Relaxed crystal structures

LaO(NO3) (Pmmn), relaxed in r2SCAN:
{"group": "Pmmn", "origin": 2, "cell": {"a": 4.022, "b": 4.769, "c": 8.068}, "sites": [["La", "2a", 0.25, 0.25, 0.1305], ["N", "2a", 0.25, 0.25, 0.631], ["O", "2a", 0.25, 0.25, 0.4796], ["O", "2b", 0.25, 0.75, 0.0272], ["O", "4e", 0.25, 0.0239, 0.7118]]}
